Relaxed structures from a DFT study of atomic O adsorbed on Ru(0001) precovered with 1.9 (EtCp) per nm²

They can include metastable forms and reference structures, such as a clean host or a free molecule. Learned potentials proposed many of the starting structures, and made any amorphous part.

A slab (C21H27ORu100), relaxed in rev-vdW-DF2 with the first 50 atoms held:
149
Lattice="13.5531 0 0 -6.7765 11.7373 0 0 0 25" pbc="T T F"
Ru 0 1.565 6
Ru 2.711 1.565 6
Ru 5.421 1.565 6
Ru 8.132 1.565 6
Ru 10.842 1.565 6
Ru -1.355 3.912 6
Ru 1.355 3.912 6
Ru 4.066 3.912 6
Ru 6.777 3.912 6
Ru 9.487 3.912 6
Ru -2.711 6.26 6
Ru 0 6.26 6
Ru 2.711 6.26 6
Ru 5.421 6.26 6
Ru 8.132 6.26 6
Ru -4.066 8.607 6
Ru -1.355 8.607 6
Ru 1.355 8.607 6
Ru 4.066 8.607 6
Ru 6.776 8.607 6
Ru -5.421 10.955 6
Ru -2.711 10.955 6
Ru 0 10.955 6
Ru 2.711 10.955 6
Ru 5.421 10.955 6
Ru 1.355 0.782 8.138
Ru 4.066 0.782 8.138
Ru 6.777 0.782 8.138
Ru 9.487 0.782 8.138
Ru 12.198 0.782 8.138
Ru 0 3.13 8.138
Ru 2.711 3.13 8.138
Ru 5.421 3.13 8.138
Ru 8.132 3.13 8.138
Ru 10.843 3.13 8.138
Ru -1.355 5.477 8.138
Ru 1.355 5.477 8.138
Ru 4.066 5.477 8.138
Ru 6.777 5.477 8.138
Ru 9.487 5.477 8.138
Ru -2.711 7.825 8.138
Ru 0 7.825 8.138
Ru 2.711 7.825 8.138
Ru 5.421 7.825 8.138
Ru 8.132 7.825 8.138
Ru -4.066 10.172 8.138
Ru -1.355 10.172 8.138
Ru 1.355 10.172 8.138
Ru 4.066 10.172 8.138
Ru 6.777 10.172 8.138
Ru 2.709 1.563 10.243
Ru 8.125 1.569 10.247
Ru 0.007 1.555 10.295
Ru 5.417 1.551 10.277
Ru 10.844 1.57 10.286
Ru -1.36 3.923 10.267
Ru 1.365 3.908 10.275
Ru 4.054 3.917 10.29
Ru 6.788 3.917 10.28
Ru 9.49 3.912 10.281
Ru -2.715 6.262 10.263
Ru 0.004 6.258 10.253
Ru 2.717 6.256 10.258
Ru 5.423 6.26 10.265
Ru 8.13 6.271 10.274
Ru -4.073 8.596 10.266
Ru -1.351 8.608 10.275
Ru 1.349 8.604 10.286
Ru 4.062 8.611 10.273
Ru 6.779 8.601 10.269
Ru -5.421 10.96 10.282
Ru -2.7 10.962 10.291
Ru -0.001 10.954 10.252
Ru 2.702 10.958 10.287
Ru 5.415 10.953 10.271
Ru 12.229 0.765 12.321
Ru 10.843 3.135 12.326
Ru 5.459 3.163 12.324
Ru 8.14 3.16 12.334
Ru 4.066 5.441 12.325
Ru 6.774 5.441 12.318
Ru 9.47 5.458 12.319
Ru -2.693 7.833 12.314
Ru -0.018 7.825 12.324
Ru 2.703 7.793 12.317
Ru -4.025 10.124 12.322
Ru -1.374 10.163 12.331
Ru 4.048 10.162 12.317
Ru 1.298 0.75 12.395
Ru 4.117 0.737 12.376
Ru 6.755 0.779 12.373
Ru 9.497 0.786 12.393
Ru -0.051 3.122 12.414
Ru 2.737 3.171 12.382
Ru -1.384 5.497 12.407
Ru 1.373 5.461 12.376
Ru 5.414 7.812 12.412
Ru 8.133 7.816 12.442
Ru 1.364 10.141 12.432
Ru 6.789 10.185 12.356
O 2.728 1.531 13.572
C 8.356 1.168 14.448
C 9.418 0.188 14.495
C 7.041 0.504 14.498
C -0.803 3.538 14.508
C 0.623 3.706 14.475
C -1.418 4.882 14.506
C 0.965 5.153 14.496
C -0.342 5.844 14.463
C 5.99 7.492 14.532
C 5.59 8.872 14.468
C 6.792 9.722 14.463
C 2 10.59 14.512
C 0.574 10.791 14.474
H 5.239 2.818 14.572
H 2.735 7.439 14.608
C 7.467 7.464 14.58
C 7.951 8.813 14.579
H -3.842 10.099 14.572
H -2.979 7.682 14.673
H 8.493 2.2 14.787
H -0.462 6.872 14.816
H 4.626 9.235 14.83
H -1.295 2.666 14.942
H 1.32 2.958 14.86
H -0.139 10.066 14.877
H 10.377 0.382 14.982
H -2.389 5.085 14.96
H 8.017 6.618 14.994
H 5.382 6.698 14.968
H 2.459 9.726 14.993
H 6.798 10.669 15.014
H 5.031 0.415 15.236
H 2.968 5.028 15.248
C -4.327 9.313 15.212
C 5.964 0.96 15.471
C 5.675 2.453 15.529
C 2.038 5.577 15.49
C 2.329 7.068 15.577
C -3.295 8.257 15.572
H 6.575 3.054 15.73
H 1.429 7.658 15.807
H -2.394 8.72 16.002
H -4.615 9.874 16.123
H 4.929 2.676 16.308
H -3.694 7.532 16.299
H 3.084 7.279 16.351
H 6.274 0.624 16.483
H 1.722 5.223 16.493

A slab (C21H27ORu100), relaxed in rev-vdW-DF2 with the first 50 atoms held:
149
Lattice="13.5531 0 0 -6.7765 11.7373 0 0 0 25" pbc="T T F"
Ru 0 1.565 6
Ru 2.711 1.565 6
Ru 5.421 1.565 6
Ru 8.132 1.565 6
Ru 10.842 1.565 6
Ru -1.355 3.912 6
Ru 1.355 3.912 6
Ru 4.066 3.912 6
Ru 6.777 3.912 6
Ru 9.487 3.912 6
Ru -2.711 6.26 6
Ru 0 6.26 6
Ru 2.711 6.26 6
Ru 5.421 6.26 6
Ru 8.132 6.26 6
Ru -4.066 8.607 6
Ru -1.355 8.607 6
Ru 1.355 8.607 6
Ru 4.066 8.607 6
Ru 6.776 8.607 6
Ru -5.421 10.955 6
Ru -2.711 10.955 6
Ru 0 10.955 6
Ru 2.711 10.955 6
Ru 5.421 10.955 6
Ru 1.355 0.782 8.138
Ru 4.066 0.782 8.138
Ru 6.777 0.782 8.138
Ru 9.487 0.782 8.138
Ru 12.198 0.782 8.138
Ru 0 3.13 8.138
Ru 2.711 3.13 8.138
Ru 5.421 3.13 8.138
Ru 8.132 3.13 8.138
Ru 10.843 3.13 8.138
Ru -1.355 5.477 8.138
Ru 1.355 5.477 8.138
Ru 4.066 5.477 8.138
Ru 6.777 5.477 8.138
Ru 9.487 5.477 8.138
Ru -2.711 7.825 8.138
Ru 0 7.825 8.138
Ru 2.711 7.825 8.138
Ru 5.421 7.825 8.138
Ru 8.132 7.825 8.138
Ru -4.066 10.172 8.138
Ru -1.355 10.172 8.138
Ru 1.355 10.172 8.138
Ru 4.066 10.172 8.138
Ru 6.777 10.172 8.138
Ru -2.708 10.956 10.237
Ru -0.018 1.563 10.255
Ru 2.725 1.565 10.277
Ru 5.414 1.556 10.274
Ru 8.14 1.571 10.269
Ru 10.849 1.558 10.271
Ru -1.351 3.91 10.279
Ru 1.358 3.913 10.27
Ru 4.071 3.911 10.279
Ru 6.776 3.914 10.266
Ru 9.483 3.912 10.276
Ru -2.711 6.258 10.277
Ru 0 6.266 10.254
Ru 2.713 6.265 10.264
Ru 5.434 6.26 10.276
Ru 8.131 6.263 10.267
Ru -4.067 8.615 10.291
Ru -1.349 8.616 10.291
Ru 1.356 8.604 10.262
Ru 4.068 8.608 10.284
Ru 6.778 8.601 10.277
Ru -5.417 10.949 10.284
Ru -0.007 10.938 10.296
Ru 2.711 10.951 10.278
Ru 5.415 10.961 10.276
Ru 1.332 0.784 12.322
Ru 6.82 0.774 12.318
Ru 9.487 0.752 12.325
Ru 2.741 3.126 12.322
Ru 8.147 3.124 12.348
Ru 10.833 3.135 12.312
Ru -1.379 5.467 12.315
Ru 1.351 5.498 12.347
Ru 4.053 5.481 12.312
Ru 9.516 5.507 12.331
Ru -2.73 7.787 12.317
Ru 5.439 7.836 12.324
Ru 8.148 7.865 12.336
Ru 6.776 10.123 12.333
Ru 1.337 10.2 12.333
Ru 4.058 10.185 12.331
Ru 4.054 0.842 12.388
Ru -0.009 3.125 12.376
Ru 5.408 3.117 12.411
Ru 6.767 5.486 12.425
Ru -0.024 7.848 12.444
Ru 2.739 7.843 12.414
Ru -4.116 10.124 12.394
Ru -1.319 10.161 12.391
Ru 12.187 0.787 12.453
O -2.723 10.972 13.58
C 1.025 2.365 14.412
C 1.118 0.909 14.456
C 6.446 2.696 14.469
C -0.362 2.755 14.513
C 7.8 3.266 14.475
C 5.491 3.771 14.534
H 9.615 5.681 14.465
C 1.289 5.983 14.454
C 2.511 6.804 14.463
C 0.151 6.93 14.541
C 2.149 8.196 14.518
C 0.676 8.266 14.545
C 13.305 0.398 14.618
C 12.402 1.507 14.609
C 7.651 4.722 14.592
C 6.254 5.038 14.582
H 6.668 9.964 14.564
H 1.863 3.012 14.695
H -1.593 5.656 14.717
H 6.236 1.678 14.807
H 3.47 6.42 14.823
H 4.183 10.594 14.802
H 1.972 0.4 14.912
H 7.891 7.541 14.863
H 8.615 2.755 14.997
H -0.692 3.68 14.984
H 4.502 3.668 14.983
H 1.263 5.056 15.037
H 5.851 5.949 15.025
H 2.774 8.964 14.968
H 0.138 9.113 14.975
H 11.407 1.478 15.055
H -1.882 7.361 15.062
C 8.751 5.564 15.181
C -1.146 6.551 15.21
C 6.301 10.784 15.238
C 8.343 6.943 15.678
C 4.875 10.481 15.661
H 9.202 4.979 16.007
H 9.216 7.501 16.047
H 4.791 9.451 16.038
H 6.98 10.711 16.111
H 4.53 11.168 16.45
H 7.606 6.87 16.494
C -0.97 6.261 16.708
H -0.28 5.421 16.878
H -1.935 6.008 17.172
H -0.562 7.143 17.226

A slab (C21H27ORu100), relaxed in rev-vdW-DF2 with the first 50 atoms held:
149
Lattice="13.5531 0 0 -6.7765 11.7373 0 0 0 25" pbc="T T F"
Ru 0 1.565 6
Ru 2.711 1.565 6
Ru 5.421 1.565 6
Ru 8.132 1.565 6
Ru 10.842 1.565 6
Ru -1.355 3.912 6
Ru 1.355 3.912 6
Ru 4.066 3.912 6
Ru 6.777 3.912 6
Ru 9.487 3.912 6
Ru -2.711 6.26 6
Ru 0 6.26 6
Ru 2.711 6.26 6
Ru 5.421 6.26 6
Ru 8.132 6.26 6
Ru -4.066 8.607 6
Ru -1.355 8.607 6
Ru 1.355 8.607 6
Ru 4.066 8.607 6
Ru 6.776 8.607 6
Ru -5.421 10.955 6
Ru -2.711 10.955 6
Ru 0 10.955 6
Ru 2.711 10.955 6
Ru 5.421 10.955 6
Ru 1.355 0.782 8.138
Ru 4.066 0.782 8.138
Ru 6.777 0.782 8.138
Ru 9.487 0.782 8.138
Ru 12.198 0.782 8.138
Ru 0 3.13 8.138
Ru 2.711 3.13 8.138
Ru 5.421 3.13 8.138
Ru 8.132 3.13 8.138
Ru 10.843 3.13 8.138
Ru -1.355 5.477 8.138
Ru 1.355 5.477 8.138
Ru 4.066 5.477 8.138
Ru 6.777 5.477 8.138
Ru 9.487 5.477 8.138
Ru -2.711 7.825 8.138
Ru 0 7.825 8.138
Ru 2.711 7.825 8.138
Ru 5.421 7.825 8.138
Ru 8.132 7.825 8.138
Ru -4.066 10.172 8.138
Ru -1.355 10.172 8.138
Ru 1.355 10.172 8.138
Ru 4.066 10.172 8.138
Ru 6.777 10.172 8.138
Ru 2.708 1.561 10.244
Ru 8.125 1.567 10.248
Ru 0.007 1.557 10.298
Ru 5.417 1.551 10.277
Ru 10.845 1.568 10.287
Ru -1.358 3.921 10.269
Ru 1.367 3.911 10.271
Ru 4.057 3.912 10.287
Ru 6.787 3.913 10.278
Ru 9.493 3.909 10.278
Ru -2.715 6.266 10.261
Ru 0.002 6.257 10.256
Ru 2.717 6.26 10.258
Ru 5.422 6.252 10.265
Ru 8.125 6.26 10.269
Ru -4.071 8.6 10.271
Ru -1.353 8.607 10.274
Ru 1.353 8.601 10.285
Ru 4.069 8.607 10.276
Ru 6.773 8.607 10.263
Ru -5.424 10.967 10.283
Ru -2.697 10.964 10.295
Ru 0.001 10.956 10.256
Ru 2.706 10.957 10.285
Ru 5.428 10.951 10.282
Ru 12.232 0.773 12.324
Ru 10.841 3.134 12.325
Ru 5.463 3.159 12.323
Ru 8.138 3.161 12.331
Ru 4.052 5.443 12.33
Ru 6.764 5.432 12.326
Ru 9.473 5.459 12.315
Ru -2.693 7.839 12.314
Ru -0.014 7.822 12.326
Ru 2.711 7.804 12.312
Ru 8.14 7.809 12.341
Ru -4.032 10.138 12.328
Ru -1.372 10.158 12.333
Ru 4.052 10.169 12.315
Ru 4.121 0.74 12.378
Ru 1.288 0.762 12.394
Ru 6.76 0.777 12.382
Ru 9.499 0.787 12.393
Ru -0.047 3.136 12.416
Ru 2.737 3.158 12.374
Ru -1.397 5.5 12.413
Ru 1.372 5.473 12.372
Ru 5.41 7.815 12.408
Ru 1.366 10.132 12.435
Ru 6.775 10.175 12.428
O 2.729 1.528 13.576
C -0.441 5.875 14.443
H -3.914 10.328 14.419
C 9.459 0.169 14.49
C 7.077 0.452 14.504
C 8.382 1.135 14.451
C -0.72 3.54 14.522
C 0.688 3.82 14.496
C -1.437 4.834 14.507
C 0.919 5.285 14.491
C 6.454 7.383 14.47
C 7.803 7.961 14.464
C 5.488 8.448 14.537
C 2.059 10.562 14.508
C 0.629 10.741 14.482
H 5.276 2.762 14.62
C 7.642 9.42 14.556
C 6.24 9.722 14.577
H 3.838 5.448 14.652
H 8.506 2.165 14.796
H 6.257 6.362 14.806
H -0.622 6.887 14.819
H 1.438 3.113 14.854
H -0.069 10.009 14.898
H 10.413 0.377 14.978
H -1.141 2.638 14.969
H -2.423 4.964 14.955
H 8.627 7.453 14.97
H 4.503 8.332 14.993
H 2.541 9.7 14.974
H 5.84 10.633 15.025
C -4.829 10.316 15.087
H -5.184 11.358 15.109
H 5.071 0.347 15.249
H 1.957 7.002 15.237
C 6.003 0.891 15.488
C 1.877 5.927 15.488
C 5.711 2.383 15.571
C 3.267 5.319 15.597
H 6.61 2.98 15.783
H 3.234 4.239 15.801
H 4.97 2.588 16.359
H 3.848 5.803 16.398
H -3.827 8.898 16.424
H 6.318 0.54 16.493
H 1.395 5.879 16.487
C -4.312 9.884 16.466
H -3.574 10.61 16.84
H -5.141 9.828 17.189

A slab (C21H27ORu100), relaxed in rev-vdW-DF2 with the first 50 atoms held:
149
Lattice="13.5531 0 0 -6.7765 11.7373 0 0 0 25" pbc="T T F"
Ru 0 1.565 6
Ru 2.711 1.565 6
Ru 5.421 1.565 6
Ru 8.132 1.565 6
Ru 10.842 1.565 6
Ru -1.355 3.912 6
Ru 1.355 3.912 6
Ru 4.066 3.912 6
Ru 6.777 3.912 6
Ru 9.487 3.912 6
Ru -2.711 6.26 6
Ru 0 6.26 6
Ru 2.711 6.26 6
Ru 5.421 6.26 6
Ru 8.132 6.26 6
Ru -4.066 8.607 6
Ru -1.355 8.607 6
Ru 1.355 8.607 6
Ru 4.066 8.607 6
Ru 6.776 8.607 6
Ru -5.421 10.955 6
Ru -2.711 10.955 6
Ru 0 10.955 6
Ru 2.711 10.955 6
Ru 5.421 10.955 6
Ru 1.355 0.782 8.138
Ru 4.066 0.782 8.138
Ru 6.777 0.782 8.138
Ru 9.487 0.782 8.138
Ru 12.198 0.782 8.138
Ru 0 3.13 8.138
Ru 2.711 3.13 8.138
Ru 5.421 3.13 8.138
Ru 8.132 3.13 8.138
Ru 10.843 3.13 8.138
Ru -1.355 5.477 8.138
Ru 1.355 5.477 8.138
Ru 4.066 5.477 8.138
Ru 6.777 5.477 8.138
Ru 9.487 5.477 8.138
Ru -2.711 7.825 8.138
Ru 0 7.825 8.138
Ru 2.711 7.825 8.138
Ru 5.421 7.825 8.138
Ru 8.132 7.825 8.138
Ru -4.066 10.172 8.138
Ru -1.355 10.172 8.138
Ru 1.355 10.172 8.138
Ru 4.066 10.172 8.138
Ru 6.777 10.172 8.138
Ru 4.066 3.904 10.245
Ru 4.06 8.605 10.235
Ru -0.01 1.572 10.28
Ru 2.707 1.558 10.269
Ru 5.423 1.567 10.266
Ru 8.138 1.575 10.285
Ru 10.845 1.566 10.261
Ru -1.351 3.914 10.262
Ru 1.355 3.918 10.26
Ru 6.769 3.921 10.267
Ru 9.487 3.91 10.256
Ru -2.72 6.254 10.288
Ru 0.002 6.262 10.286
Ru 2.706 6.269 10.29
Ru 5.417 6.273 10.313
Ru 8.128 6.261 10.272
Ru -4.069 8.62 10.264
Ru -1.354 8.613 10.274
Ru 1.359 8.606 10.269
Ru 6.768 8.608 10.286
Ru -2.713 10.945 10.265
Ru -5.416 10.953 10.273
Ru -0.001 10.963 10.261
Ru 2.723 10.957 10.3
Ru 5.411 10.954 10.293
Ru 9.498 0.733 12.331
Ru 1.298 0.789 12.327
Ru 4.071 0.784 12.335
Ru 6.812 0.779 12.322
Ru 12.197 0.766 12.335
Ru -0.009 3.115 12.324
Ru 2.698 3.127 12.332
Ru 5.43 3.123 12.324
Ru -1.343 5.495 12.317
Ru 6.763 5.516 12.341
Ru -2.699 7.812 12.312
Ru 0.013 7.834 12.322
Ru 8.105 7.844 12.327
Ru 1.325 10.198 12.32
Ru 6.804 10.186 12.33
Ru 8.122 3.122 12.375
Ru 10.856 3.131 12.432
Ru 4.074 5.443 12.4
Ru 1.341 5.508 12.448
Ru 9.493 5.488 12.358
Ru 2.659 7.83 12.379
Ru 5.511 7.79 12.403
Ru -4.062 10.152 12.439
Ru -1.335 10.164 12.412
Ru 4.071 10.271 12.409
O 4.093 8.636 13.542
C 2.585 3.527 14.442
C 8.378 4.442 14.43
C 4.131 0.394 14.453
H 1.149 0.778 14.507
C 10.07 2.819 14.539
C 8.607 3.015 14.502
C 10.695 4.112 14.506
C 3.824 4.311 14.467
C 1.485 4.505 14.496
C 9.651 5.165 14.485
C 3.499 5.709 14.525
C -1.915 9.879 14.538
C -1.472 11.244 14.464
C 2.02 5.84 14.58
C -3.392 9.898 14.58
C -3.831 11.261 14.571
H 7.143 10.063 14.73
H 4.783 3.895 14.794
H 7.442 4.915 14.75
H -0.488 11.576 14.808
H 0.502 4.239 14.896
H -1.865 4.306 14.918
H 4.16 6.471 14.943
H 4.171 1.339 15.002
H 10.533 1.927 14.96
H 7.916 2.327 14.991
H 2.508 2.586 14.987
H -2.854 6.952 15.043
H -3.973 9.095 15.028
H -1.325 9.074 14.979
H 0.28 6.964 15.136
H 8.931 7.069 15.123
H 1.769 7.919 15.097
C 1.662 0.031 15.179
C 9.786 6.402 15.343
C 1.357 6.936 15.385
C -6.13 10.712 15.587
H 6.499 11.179 15.955
H 1.936 0.639 16.065
H -5.73 10.054 16.375
C 9.834 6.089 16.845
C 1.543 6.717 16.894
H -2.855 5.452 17.09
H 8.924 5.56 17.166
H 1.103 5.759 17.212
H 2.61 6.704 17.162
H -3.636 7.014 17.436
H 1.06 7.523 17.466
